Relaxed point defects in SnGe4O9 (C2)

Each is one defect in a periodic cell, named by the atoms that it adds and removes. Nearby atoms may have rearranged, and its site needn't be the most stable one. Unless it was free, the lattice is the bulk crystal's, which may come from another functional.

Mn in place of one Sn atom (Ge20MnO45Sn4, atomic moments summing to 4.8 μB), loosely relaxed in HSE06:
70
Lattice="0.254 -5.7523 -8.4345 0.254 5.7523 -8.4345 9.3578 0 -4.1571" pbc="T T T"
O 8.95 -1.963 -17.462
O 5.371 0.989 -17.402
Sn 7.849 -0.123 -16.814
O 2.833 0.964 -16.382
O 6.81 -1.985 -16.147
Ge 5.184 -2.313 -15.495
Ge 8.928 3.513 -15.454
O 8.77 -3.556 -15.197
O 4.893 2.159 -15.192
O 4.593 -0.798 -14.771
O 1.624 -0.679 -14.809
Ge 3.152 0.295 -14.78
O 9.196 -0.827 -14.57
O 8.772 2.262 -14.259
Ge 8.651 -2.387 -13.921
O 7.057 -2.004 -13.228
O 3.456 0.96 -13.192
O 2.263 -2.657 -12.713
Sn 5.909 -0.106 -12.667
Ge 5.975 -3.484 -12.598
O 9.609 -3.087 -12.602
Ge 2.232 2.25 -12.635
O 5.935 2.944 -12.619
O 0.982 0.988 -12.065
O 4.876 -1.974 -11.964
O 8.356 1.082 -12.041
O 8.548 3.848 -11.95
Ge 3.24 -2.252 -11.325
Ge 6.955 3.454 -11.279
O 3.087 2.204 -10.986
O 6.78 -3.53 -10.908
O 3.462 4.957 -10.573
Ge 4.938 -5.522 -10.527
O 2.763 -0.738 -10.517
O 7.084 -0.728 -10.494
Ge 1.26 0.255 -10.505
Ge 8.592 0.251 -10.526
O 6.412 4.965 -10.482
O 3.071 -3.534 -10.155
O 6.784 2.229 -10.051
Ge 2.944 3.437 -9.769
Ge 6.618 -2.266 -9.722
O 4.984 -1.995 -9.063
O 1.356 3.833 -9.1
O 8.895 1.008 -8.986
O 1.518 1.082 -8.992
Ge 3.861 -3.487 -8.469
Sn 3.954 -0.111 -8.375
Ge 0.256 2.346 -8.441
Ge 7.641 2.257 -8.399
O 3.975 2.948 -8.442
Mn 0.419 5.583 -8.36
O 7.612 -2.681 -8.344
O 2.793 -2.005 -7.825
O 6.424 0.981 -7.812
Ge 1.203 -2.389 -7.125
O 1.117 2.276 -6.79
O 0.639 -0.857 -6.448
O 5.29 -0.841 -6.289
O 8.272 -0.688 -6.255
Ge 6.742 0.241 -6.255
O 1.175 -3.609 -5.884
O 4.876 2.206 -5.835
Ge 0.939 3.521 -5.596
Ge 4.682 -2.337 -5.542
O 3.067 -1.994 -4.875
O 6.989 1.007 -4.702
Sn 2.035 -0.124 -4.197
O 0.919 -1.99 -3.598
O 4.466 0.992 -3.642

Mn in place of one Sn atom (Ge20MnO45Sn4, charge -1, atomic moments summing to 4 μB), relaxed in HSE06:
70
Lattice="0.254 -5.7523 -8.4345 0.254 5.7523 -8.4345 9.3578 0 -4.1571" pbc="T T T"
O 8.945 -2.026 -17.473
O 5.382 1.031 -17.366
Sn 7.964 -0.173 -16.728
Mn 0.746 -0.085 -16.701
O 2.884 0.877 -16.392
O 6.773 -1.966 -16.225
Ge 5.171 -2.207 -15.493
Ge 8.964 3.502 -15.481
O 4.768 2.164 -15.144
O 9.096 -0.837 -14.839
O 1.673 -0.664 -14.714
O 4.626 -0.699 -14.728
Ge 3.14 0.442 -14.69
O 1.757 2.041 -14.289
O 8.733 2.295 -14.25
Ge 8.748 -2.479 -13.83
O 7.061 -2.08 -13.218
O 3.553 0.911 -13.034
Ge 5.914 -3.486 -12.677
O 2.179 -2.731 -12.672
Sn 5.855 -0.113 -12.72
O 6.059 2.969 -12.739
Ge 2.363 2.272 -12.519
O 9.483 -3.652 -12.378
O 4.818 -1.973 -12.022
O 8.39 1.041 -12.029
O 1.036 1.079 -12.023
O 8.599 3.847 -11.904
Ge 3.203 -2.255 -11.34
Ge 6.961 3.503 -11.328
O 6.572 -3.623 -10.893
O 3.216 2.293 -10.906
O 2.714 -0.75 -10.555
Ge 8.566 0.124 -10.558
O 6.421 5.015 -10.562
Ge 5.028 -5.391 -10.538
O 7.019 -0.798 -10.509
Ge 1.195 0.203 -10.517
O 3.501 5.063 -10.549
O 3.073 -3.551 -10.179
O 6.699 2.275 -10.119
Ge 6.574 -2.325 -9.711
Ge 2.954 3.556 -9.741
O 8.817 0.975 -9.051
O 1.333 3.871 -9.122
O 4.966 -2 -9.016
O 1.466 1.049 -9.019
Ge 3.815 -3.5 -8.475
Ge 7.562 2.24 -8.49
O 7.681 -2.706 -8.41
Ge 0.26 2.342 -8.444
O 3.904 3.03 -8.376
Sn 4.05 -0.068 -8.295
O 2.68 -2.081 -7.902
O 6.321 0.942 -7.936
Ge 1.14 -2.603 -7.184
O 1.181 2.281 -6.822
O 8.212 2.058 -6.714
O 0.486 -1.12 -6.472
O 5.32 -0.814 -6.396
O 8.282 -0.679 -6.349
Ge 6.836 0.351 -6.347
O 4.821 2.25 -5.899
Ge 4.726 -2.267 -5.572
Ge 0.95 3.5 -5.614
O 3.171 -1.933 -4.78
O 6.821 0.902 -4.697
Sn 2.169 -0.084 -4.096
O 4.367 1.004 -3.691
O 0.981 -2.002 -3.579

Mn in place of one Sn atom (Ge20MnO45Sn4, charge -2, atomic moments summing to 4.7 μB), loosely relaxed in HSE06:
70
Lattice="0.254 -5.7523 -8.4345 0.254 5.7523 -8.4345 9.3578 0 -4.1571" pbc="T T T"
O 8.958 -2.052 -17.482
O 5.395 1.044 -17.36
Sn 8.007 -0.146 -16.78
Mn 0.732 -0.13 -16.608
O 2.939 0.826 -16.371
O 6.765 -1.935 -16.286
Ge 5.193 -2.154 -15.496
Ge 8.981 3.51 -15.492
O 4.785 2.186 -15.137
O 9.004 -0.727 -14.932
O 4.662 -0.662 -14.696
O 1.719 -0.686 -14.633
Ge 3.144 0.487 -14.641
O 1.909 2.05 -14.261
O 8.73 2.312 -14.253
Ge 8.815 -2.417 -13.8
O 7.022 -2.074 -13.25
O 3.609 0.904 -12.976
O 6.104 2.974 -12.796
Ge 5.894 -3.47 -12.717
Sn 5.858 -0.124 -12.737
O 2.166 -2.81 -12.65
Ge 2.423 2.294 -12.487
O 9.387 -3.938 -12.065
O 4.782 -1.966 -12.037
O 8.413 1.008 -12.029
O 1.065 1.132 -12.027
O 8.603 3.82 -11.887
Ge 6.943 3.516 -11.356
Ge 3.182 -2.267 -11.332
O 6.497 -3.635 -10.901
O 3.258 2.337 -10.875
Ge 5.034 -5.331 -10.555
O 2.639 -0.776 -10.585
Ge 8.58 0.063 -10.572
O 6.38 5.021 -10.623
O 7.014 -0.829 -10.506
Ge 1.148 0.215 -10.537
O 3.489 5.115 -10.543
O 3.101 -3.574 -10.179
O 6.673 2.286 -10.153
Ge 6.56 -2.346 -9.705
Ge 2.954 3.61 -9.73
O 8.791 0.956 -9.078
O 1.325 3.872 -9.111
O 4.962 -1.996 -9.003
O 1.458 1.051 -9.042
Ge 3.799 -3.513 -8.454
Ge 7.54 2.246 -8.536
O 7.692 -2.716 -8.418
Ge 0.264 2.327 -8.444
O 3.891 3.095 -8.357
Sn 4.131 -0.048 -8.241
O 6.286 0.932 -7.988
O 2.623 -2.146 -7.92
Ge 1.075 -2.717 -7.223
O 1.204 2.271 -6.829
O 8.109 2.05 -6.737
O 0.458 -1.215 -6.463
O 5.328 -0.779 -6.428
O 8.285 -0.67 -6.384
Ge 6.909 0.451 -6.382
O 4.804 2.269 -5.941
Ge 4.747 -2.228 -5.592
Ge 0.972 3.466 -5.599
O 3.229 -1.9 -4.733
O 6.758 0.887 -4.709
Sn 2.197 -0.064 -4.096
O 4.33 1.022 -3.718
O 1.006 -1.988 -3.566

Mn in place of one Sn atom (Ge20MnO45Sn4, charge -3, atomic moments summing to 3.9 μB), loosely relaxed in HSE06:
70
Lattice="0.254 -5.7523 -8.4345 0.254 5.7523 -8.4345 9.3578 0 -4.1571" pbc="T T T"
O 8.936 -1.965 -17.448
O 5.46 1.096 -17.416
Sn 7.989 -0.107 -16.679
O 3.034 0.775 -16.414
O 6.719 -1.919 -16.243
Ge 8.95 3.497 -15.456
Ge 5.16 -2.217 -15.437
O 4.84 2.16 -15.132
O 9.056 -0.778 -14.865
O 1.683 -0.674 -14.717
O 4.621 -0.715 -14.665
Ge 3.102 0.497 -14.677
O 1.848 2.03 -14.365
O 8.717 2.285 -14.234
Ge 8.858 -2.535 -13.686
O 7.095 -2.103 -13.195
O 3.584 0.897 -13.014
Sn 5.872 -0.147 -12.752
O 2.198 -2.697 -12.664
O 6.05 2.97 -12.73
Ge 5.981 -3.498 -12.609
Ge 2.385 2.279 -12.562
O 4.853 -1.944 -11.959
O 1.054 1.087 -12.043
O 8.41 1.055 -11.976
O 8.6 3.823 -11.909
Ge 3.23 -2.275 -11.315
Ge 6.954 3.525 -11.331
O 6.774 -3.533 -10.903
O 3.207 2.268 -10.913
O 6.413 5.036 -10.593
Ge 4.957 -5.449 -10.519
O 2.692 -0.77 -10.548
Ge 1.178 0.192 -10.533
Ge 8.703 0.217 -10.469
O 7.191 -0.757 -10.419
O 3.521 5.003 -10.437
O 3.063 -3.55 -10.146
O 6.689 2.318 -10.104
Ge 6.632 -2.282 -9.707
Ge 2.99 3.493 -9.705
O 1.341 3.79 -9.137
O 5 -1.979 -9.049
O 1.456 1.035 -9.029
O 8.826 1.134 -8.971
Ge 3.841 -3.518 -8.455
O 0.258 -4.024 -8.428
Ge 0.263 2.32 -8.429
Ge 7.505 2.316 -8.449
O 7.646 -2.733 -8.346
O 3.863 2.973 -8.288
Mn 0.534 5.566 -8.345
Sn 3.958 -0.199 -8.23
O 2.73 -2.126 -7.868
O 6.302 0.964 -7.944
Ge 0.963 -2.577 -7.337
O 1.172 2.295 -6.788
O 8.101 2.074 -6.658
O 5.334 -0.815 -6.403
O 8.294 -0.663 -6.374
Ge 6.881 0.445 -6.35
O 0.845 -0.71 -6.132
O 4.86 2.246 -5.841
Ge 4.723 -2.249 -5.572
Ge 0.936 3.524 -5.583
O 3.174 -1.936 -4.758
O 6.776 0.82 -4.658
Sn 1.87 -0.107 -4.323
O 0.949 -2.024 -3.601
O 4.389 1.107 -3.599

Fe in place of one Sn atom (FeGe20O45Sn4, atomic moments summing to 3.9 μB), loosely relaxed in r2SCAN:
70
Lattice="0.254 -5.7523 -8.4345 0.254 5.7523 -8.4345 9.3578 0 -4.1571" pbc="T T T"
O 8.927 -1.984 -17.477
O 5.411 1.002 -17.385
Sn 7.857 -0.114 -16.821
O 2.861 1.006 -16.391
O 6.788 -1.981 -16.167
Ge 5.166 -2.3 -15.478
Ge 8.958 3.494 -15.393
O 4.943 2.174 -15.177
O 8.66 -3.618 -15.146
O 1.544 -0.695 -14.912
O 4.548 -0.797 -14.751
Ge 3.071 0.297 -14.8
O 9.181 -0.861 -14.716
O 8.715 2.221 -14.231
Ge 8.624 -2.361 -13.927
O 7.028 -1.976 -13.238
O 3.427 0.908 -13.186
O 2.249 -2.629 -12.743
Sn 5.83 -0.085 -12.687
Ge 5.984 -3.478 -12.581
Ge 2.262 2.258 -12.621
O 5.933 2.932 -12.623
Fe 9.597 5.327 -12.606
O 0.97 1.038 -12.055
O 4.875 -1.987 -11.982
O 8.368 0.985 -12.035
O 8.546 3.749 -11.909
Ge 3.239 -2.28 -11.341
Ge 6.915 3.437 -11.261
O 3.146 2.202 -10.986
O 6.785 -3.548 -10.88
O 2.787 -0.747 -10.556
Ge 4.935 -5.503 -10.514
O 7.088 -0.749 -10.476
Ge 1.271 0.205 -10.543
Ge 8.601 0.206 -10.489
O 3.455 4.975 -10.539
O 6.416 4.974 -10.488
O 3.087 -3.548 -10.15
O 6.726 2.198 -10.045
Ge 2.954 3.439 -9.767
Ge 6.633 -2.279 -9.691
O 4.994 -1.986 -9.054
O 1.322 3.747 -9.121
O 1.505 0.983 -8.997
O 8.902 1.034 -8.975
Ge 3.889 -3.477 -8.448
O 0.255 -2.926 -8.435
Sn 4.032 -0.085 -8.355
Ge 0.258 2.236 -8.437
Ge 7.611 2.257 -8.409
O 3.934 2.929 -8.404
O 7.615 -2.625 -8.283
O 2.842 -1.974 -7.796
O 6.445 0.909 -7.846
Ge 1.248 -2.36 -7.102
O 1.154 2.22 -6.797
O 0.694 -0.858 -6.314
O 5.323 -0.796 -6.28
Ge 6.795 0.298 -6.232
O 8.324 -0.697 -6.118
O 1.212 -3.618 -5.884
O 4.929 2.171 -5.853
Ge 4.705 -2.297 -5.552
Ge 0.913 3.497 -5.638
O 3.081 -1.98 -4.865
O 7.013 1.002 -4.639
Sn 2.009 -0.112 -4.213
O 0.942 -1.982 -3.555
O 4.462 1.001 -3.645

Fe in place of one Sn atom (FeGe20O45Sn4, charge +2), loosely relaxed in r2SCAN:
70
Lattice="0.254 -5.7523 -8.4345 0.254 5.7523 -8.4345 9.3578 0 -4.1571" pbc="T T T"
O 8.921 -1.991 -17.471
O 5.407 0.935 -17.334
Sn 7.589 -0.07 -17.028
O 6.707 -1.91 -16.326
O 2.89 0.962 -16.346
Ge 9.191 2.681 -15.72
Ge 5.148 -2.236 -15.555
O 4.93 2.216 -15.137
O 1.627 -0.812 -14.905
Ge 3.107 0.265 -14.76
O 9.131 -0.969 -14.742
O 4.572 -0.816 -14.714
O 8.58 2.334 -14.151
Ge 8.578 -2.424 -13.891
O 7.007 -1.981 -13.177
O 3.38 0.813 -13.115
O 2.23 -2.813 -12.76
O 6.073 3.113 -12.771
Ge 2.46 2.329 -12.657
O 9.568 -2.948 -12.556
Sn 5.921 -0.044 -12.587
Ge 9.587 2.127 -12.612
Ge 6.01 -3.453 -12.459
O 8.354 0.868 -12.087
O 4.864 -2.011 -11.993
O 0.884 1.176 -11.942
O 8.666 3.816 -11.916
Ge 3.239 -2.404 -11.384
Ge 6.955 3.621 -11.362
O 3.257 2.164 -11.001
O 6.795 -3.575 -10.795
O 2.718 -0.853 -10.678
Ge 1.209 0.05 -10.555
Ge 4.774 -5.405 -10.521
O 7.056 -0.743 -10.482
Ge 8.596 0.188 -10.486
O 3.393 4.97 -10.512
O 6.337 5.077 -10.524
O 6.791 2.294 -10.234
O 3.193 -3.659 -10.148
Ge 3.022 3.391 -9.793
Ge 6.629 -2.26 -9.661
O 1.474 0.928 -9.075
O 1.389 3.592 -9.051
O 4.988 -2.018 -9.038
O 8.84 1.031 -8.967
Sn 4 -0.096 -8.489
Ge 7.537 2.297 -8.541
Ge 3.892 -3.486 -8.392
O 3.882 2.852 -8.369
Fe 0.612 5.051 -8.332
O 7.618 -2.491 -8.237
O 6.3 0.973 -8.071
O 2.803 -2.001 -7.847
Ge 1.233 -2.382 -7.097
O 1.055 2.095 -6.787
O 8.032 2.096 -6.699
O 5.182 -0.632 -6.435
O 0.668 -0.903 -6.254
Ge 6.296 0.833 -6.307
O 5.044 2.176 -5.944
O 1.27 -3.613 -5.837
Ge 4.748 -2.152 -5.628
Ge 0.881 3.393 -5.623
O 3.148 -1.921 -4.858
O 6.854 0.928 -4.639
Sn 1.831 -0.097 -4.176
O 4.387 1.076 -3.672
O 1.002 -2.069 -3.512
O 0.059 0.289 -1.069

Fe in place of one Sn atom (FeGe20O45Sn4, charge -2, atomic moments summing to 3.9 μB), loosely relaxed in r2SCAN:
70
Lattice="0.254 -5.7523 -8.4345 0.254 5.7523 -8.4345 9.3578 0 -4.1571" pbc="T T T"
O 8.963 -1.922 -17.484
O 5.318 1.02 -17.475
Sn 8.11 0.05 -16.688
O 2.795 0.957 -16.414
O 6.807 -2.001 -16.166
Ge 5.202 -2.318 -15.484
O 8.738 -3.475 -15.216
O 4.702 1.97 -15.14
O 1.755 -0.742 -14.889
O 4.644 -0.786 -14.791
O 9.192 -0.735 -14.754
Ge 3.291 0.394 -14.796
O 8.63 2.313 -14.319
Ge 8.628 -2.232 -13.972
Ge 4.754 3.321 -13.938
O 6.984 -2.004 -13.327
O 3.268 0.968 -13.152
O 2.261 -2.718 -12.791
Ge 5.98 -3.657 -12.697
Ge 2.027 2.331 -12.709
Ge 9.472 2.285 -12.665
O 9.603 -2.78 -12.64
O 5.751 2.791 -12.56
Sn 5.943 -0.189 -12.484
O 0.838 0.959 -12.149
O 8.227 0.962 -12.103
O 4.901 -2.099 -11.954
O 8.46 3.791 -12.046
Ge 3.225 -2.275 -11.392
Ge 6.878 3.418 -11.356
O 6.833 -3.615 -11.028
O 2.788 2.046 -10.949
O 2.795 -0.725 -10.674
Ge 1.403 0.35 -10.572
Ge 4.901 -5.617 -10.541
O 7.13 -0.807 -10.499
Ge 8.625 0.293 -10.519
O 3.415 4.842 -10.461
O 6.353 4.886 -10.519
O 2.958 -3.511 -10.184
O 6.801 2.169 -10.096
Ge 6.605 -2.398 -9.797
Ge 2.913 3.288 -9.713
O 5.02 -2.044 -9.042
O 1.355 0.975 -8.953
O 8.83 0.981 -8.907
O 1.381 3.647 -8.941
Ge 3.806 -3.467 -8.523
O 7.631 -2.896 -8.462
O 4.071 2.853 -8.473
Ge 7.582 2.335 -8.442
Fe 0.853 5.522 -8.385
Sn 4.447 -0.07 -7.902
O 2.838 -2.015 -7.786
O 6.589 0.899 -7.681
Ge 1.216 -2.251 -7.114
Ge 8.325 -2.063 -7.013
O 0.843 2.142 -6.749
O 0.705 -0.738 -6.374
O 5.253 -1.056 -6.268
Ge 7.695 0.31 -6.314
O 0.98 -3.534 -5.945
O 4.774 2.168 -5.862
Ge 0.933 3.513 -5.663
O 2.915 -2.041 -4.808
O 7.039 0.908 -4.787
O 4.439 0.903 -3.664
Sn 1.538 0.07 -3.585
O 0.703 -1.982 -3.519
O 0.142 0.156 -1.754

Fe in place of one Sn atom (FeGe20O45Sn4, charge -4, atomic moments summing to 3.9 μB), loosely relaxed in r2SCAN:
70
Lattice="0.254 -5.7523 -8.4345 0.254 5.7523 -8.4345 9.3578 0 -4.1571" pbc="T T T"
O 9.631 0.208 -19.112
O 9.082 -2.001 -17.528
Sn 8.266 0.07 -17.396
O 5.423 0.946 -17.269
O 6.825 -1.975 -16.374
O 2.9 0.741 -16.174
Ge 5.337 -2.328 -15.514
Ge 8.898 3.523 -15.375
O 5.067 2.2 -15.086
O 4.696 -0.952 -14.692
O 9.43 -1.205 -14.613
Ge 2.063 0.437 -14.641
O 8.766 2.226 -14.232
Ge 1.482 -2.031 -14.019
Ge 8.817 -2.677 -13.787
O 3.287 0.879 -13.265
O 7.252 -2.167 -13.105
Sn 5.364 0.057 -13.049
O 5.883 3.039 -12.668
O 2.197 -2.888 -12.557
Ge 6.08 -3.499 -12.533
Ge 2.309 2.332 -12.536
O 8.521 3.831 -12.1
O 4.891 -2.048 -12.032
O 1.049 0.966 -11.991
O 8.489 1.057 -12.019
Ge 6.955 3.516 -11.373
Ge 3.313 -2.432 -11.275
O 3.209 2.219 -10.941
O 6.783 -3.596 -10.793
O 2.874 -0.833 -10.58
O 6.456 5.054 -10.587
O 7.287 -0.795 -10.457
Ge 1.314 0.072 -10.481
Ge 8.728 0.244 -10.504
Ge 4.928 -5.445 -10.45
O 3.566 4.921 -10.443
O 6.785 2.251 -10.194
O 3.206 -3.666 -10.028
Ge 6.689 -2.245 -9.671
Ge 3.004 3.43 -9.67
O 1.372 3.777 -9.117
O 5.067 -1.982 -9.034
O 1.53 0.993 -9.012
O 8.885 1.057 -8.952
O 0.44 -3.939 -8.877
Ge 7.601 2.335 -8.539
Ge 0.334 2.35 -8.429
O 7.714 -2.757 -8.338
Sn 4.113 -0.174 -8.349
O 3.953 2.841 -8.315
Ge 3.823 -3.679 -8.229
O 6.344 0.889 -8.094
O 2.867 -2.129 -7.715
Ge 1.028 -2.247 -7.279
O 1.196 2.382 -6.768
O 8.051 2.019 -6.738
O 5.225 -0.688 -6.355
Ge 6.698 0.55 -6.377
O 8.126 -0.658 -6.316
O 0.93 -0.655 -6.112
O 5.223 2.048 -5.931
O 1.276 -3.466 -5.829
Ge 4.643 -2.177 -5.583
O 3.086 -1.913 -4.772
O 6.914 0.786 -4.602
Sn 1.801 -0.032 -4.194
Fe 8.819 0.037 -4.247
O 4.464 1.06 -3.595
O 0.915 -1.992 -3.506

Fe in place of one Sn atom (FeGe20O45Sn4, charge -3, atomic moments summing to 3 μB), loosely relaxed in r2SCAN:
70
Lattice="0.254 -5.7523 -8.4345 0.254 5.7523 -8.4345 9.3578 0 -4.1571" pbc="T T T"
O 8.951 -1.902 -17.528
O 5.305 0.983 -17.46
Sn 8.134 0.118 -16.667
O 2.805 0.968 -16.393
O 6.796 -1.928 -16.206
Ge 5.22 -2.299 -15.495
O 8.704 -3.425 -15.236
O 4.747 1.992 -15.151
O 1.812 -0.807 -14.904
O 4.694 -0.752 -14.805
Ge 3.311 0.37 -14.797
O 9.199 -0.743 -14.746
O 8.732 2.076 -14.352
Ge 8.593 -2.218 -13.953
O 6.951 -1.927 -13.33
O 3.293 0.963 -13.167
O 2.214 -2.755 -12.755
Ge 5.923 -3.604 -12.687
Ge 9.484 2.204 -12.675
Ge 2.042 2.31 -12.709
O 9.565 -2.732 -12.608
O 5.745 2.817 -12.605
Sn 5.954 -0.153 -12.425
O 0.893 0.891 -12.17
O 8.24 0.88 -12.097
O 8.461 3.733 -12.133
O 4.865 -2.07 -11.971
Ge 3.207 -2.287 -11.384
Ge 6.881 3.445 -11.411
O 6.748 -3.616 -11.008
O 2.823 2.005 -10.947
O 2.789 -0.744 -10.665
Ge 4.905 -5.598 -10.559
O 6.376 4.928 -10.592
O 7.147 -0.831 -10.456
Ge 1.395 0.33 -10.549
Ge 8.642 0.282 -10.486
O 3.437 4.819 -10.479
O 2.986 -3.52 -10.167
O 6.794 2.202 -10.157
Ge 6.637 -2.424 -9.748
Ge 2.921 3.27 -9.734
O 5.055 -2.052 -9.001
O 1.378 3.582 -8.962
O 1.409 0.911 -8.908
O 8.764 0.995 -8.883
Ge 3.828 -3.459 -8.506
O 7.711 -3.038 -8.506
Ge 7.534 2.385 -8.479
O 4.055 2.873 -8.463
Fe 0.924 5.478 -8.414
Sn 4.467 0.025 -7.915
O 2.829 -2.032 -7.78
O 6.423 1.092 -7.723
Ge 1.22 -2.26 -7.09
Ge 8.316 -2.187 -6.965
O 0.803 2.101 -6.73
O 5.204 -0.971 -6.258
O 0.714 -0.755 -6.32
Ge 7.679 0.417 -6.321
O 0.97 -3.556 -5.938
O 4.709 2.228 -5.848
Ge 0.927 3.486 -5.656
Ge 4.493 -2.389 -5.543
O 2.909 -2.057 -4.832
O 7.038 1.084 -4.786
O 4.399 0.921 -3.675
O 0.737 -2.052 -3.486
Sn 1.483 0.035 -3.516
O 0.224 0.22 -1.708

Fe in place of one Sn atom (FeGe20O45Sn4, charge -1, atomic moments summing to 3 μB), loosely relaxed in r2SCAN:
70
Lattice="0.254 -5.7523 -8.4345 0.254 5.7523 -8.4345 9.3578 0 -4.1571" pbc="T T T"
O 8.923 -2 -17.465
O 5.438 0.998 -17.379
Sn 7.867 -0.114 -16.848
O 2.901 1.006 -16.371
O 6.788 -1.974 -16.174
Ge 5.166 -2.281 -15.482
Ge 8.949 3.489 -15.406
O 8.632 -3.635 -15.151
O 4.996 2.192 -15.167
O 1.58 -0.706 -14.825
Ge 3.073 0.298 -14.776
O 9.185 -0.876 -14.707
O 4.578 -0.774 -14.74
O 8.725 2.202 -14.255
Ge 8.623 -2.378 -13.925
O 7.024 -1.983 -13.241
O 3.469 0.93 -13.17
O 2.207 -2.676 -12.686
Sn 5.83 -0.069 -12.703
Ge 5.96 -3.474 -12.603
Ge 2.276 2.254 -12.604
O 5.939 2.953 -12.62
Fe 9.597 5.465 -12.613
O 0.993 1.015 -12.056
O 8.372 0.98 -12.056
O 4.861 -1.977 -11.997
O 8.562 3.74 -11.902
Ge 3.235 -2.282 -11.326
Ge 6.945 3.446 -11.264
O 3.147 2.208 -10.967
O 6.756 -3.553 -10.898
Ge 4.939 -5.497 -10.513
O 2.786 -0.75 -10.542
O 7.087 -0.75 -10.491
Ge 1.265 0.208 -10.526
Ge 8.607 0.206 -10.509
O 3.458 4.978 -10.539
O 6.423 4.978 -10.489
O 3.123 -3.554 -10.134
O 6.718 2.199 -10.059
Ge 2.929 3.451 -9.753
Ge 6.639 -2.28 -9.707
O 1.303 3.748 -9.128
O 5.013 -1.978 -9.038
O 1.499 0.983 -8.981
O 8.874 1.01 -8.975
Ge 3.918 -3.477 -8.427
O 0.255 -2.988 -8.441
Ge 0.257 2.268 -8.437
Ge 7.595 2.252 -8.425
O 3.935 2.944 -8.402
O 7.659 -2.668 -8.336
Sn 4.027 -0.075 -8.342
O 6.392 0.935 -7.867
O 2.846 -1.983 -7.792
Ge 1.247 -2.387 -7.11
O 1.144 2.193 -6.777
O 0.687 -0.882 -6.325
O 5.291 -0.775 -6.287
Ge 6.782 0.303 -6.265
O 8.275 -0.697 -6.213
O 1.238 -3.634 -5.876
O 4.881 2.19 -5.856
Ge 0.92 3.481 -5.622
Ge 4.705 -2.282 -5.542
O 3.085 -1.97 -4.853
O 6.978 1.007 -4.669
Sn 2 -0.111 -4.18
O 4.448 0.996 -3.65
O 0.943 -1.996 -3.558

Fe in place of one Sn atom (FeGe20O45Sn4, charge +1, atomic moments summing to 4.8 μB), loosely relaxed in r2SCAN:
70
Lattice="0.254 -5.7523 -8.4345 0.254 5.7523 -8.4345 9.3578 0 -4.1571" pbc="T T T"
O 8.92 -1.961 -17.488
O 5.324 0.988 -17.3
Sn 7.878 -0.115 -16.764
O 2.703 0.81 -16.435
O 6.792 -1.952 -16.179
Ge 5.163 -2.174 -15.482
Ge 8.941 3.468 -15.495
O 4.645 2.113 -15.115
O 4.666 -0.63 -14.76
O 1.738 -0.741 -14.728
Ge 3.213 0.5 -14.722
O 9.191 -0.96 -14.641
O 1.659 2.048 -14.334
O 8.711 2.302 -14.217
Ge 8.564 -2.472 -13.906
O 6.968 -2.017 -13.256
O 3.48 0.879 -13.026
O 6.112 3.062 -12.759
Ge 5.838 -3.481 -12.706
O 2.128 -2.8 -12.61
Sn 5.838 -0.06 -12.636
Ge 9.609 2.269 -12.6
O 9.501 -3.104 -12.537
Ge 2.297 2.241 -12.534
O 4.796 -1.963 -12.052
O 0.981 1.017 -12.002
O 8.35 1.051 -12.017
O 8.679 3.941 -11.931
Ge 3.201 -2.258 -11.339
Ge 6.992 3.605 -11.329
O 6.479 -3.65 -10.889
O 3.228 2.23 -10.942
O 3.543 5.062 -10.565
Ge 5.036 -5.32 -10.542
O 2.765 -0.756 -10.537
O 7.088 -0.825 -10.526
Ge 1.24 0.16 -10.488
Ge 8.593 0.169 -10.522
O 6.485 5.108 -10.503
O 3.143 -3.587 -10.19
O 6.678 2.357 -10.136
Ge 3.076 3.526 -9.806
Ge 6.594 -2.332 -9.716
O 1.428 3.851 -9.112
O 5.012 -1.988 -8.978
O 1.489 1.04 -9.003
O 8.824 1.077 -9.047
Ge 3.84 -3.433 -8.496
O 7.728 -2.798 -8.457
Ge 7.533 2.289 -8.499
O 3.95 3.013 -8.394
Sn 4.128 0.034 -8.248
Fe 0.846 5.314 -8.112
O 2.732 -2.035 -7.898
O 6.323 0.953 -7.935
Ge 1.195 -2.432 -7.12
O 1.177 2.274 -6.828
O 8.278 2.059 -6.745
O 5.315 -0.812 -6.402
O 8.299 -0.692 -6.383
O 0.622 -0.952 -6.343
Ge 6.86 0.333 -6.348
O 4.738 2.262 -5.915
Ge 4.694 -2.255 -5.561
Ge 0.926 3.433 -5.557
O 3.12 -1.96 -4.798
O 6.865 1.018 -4.737
Sn 2.128 -0.08 -4.096
O 4.361 0.954 -3.745
O 0.983 -2.041 -3.528
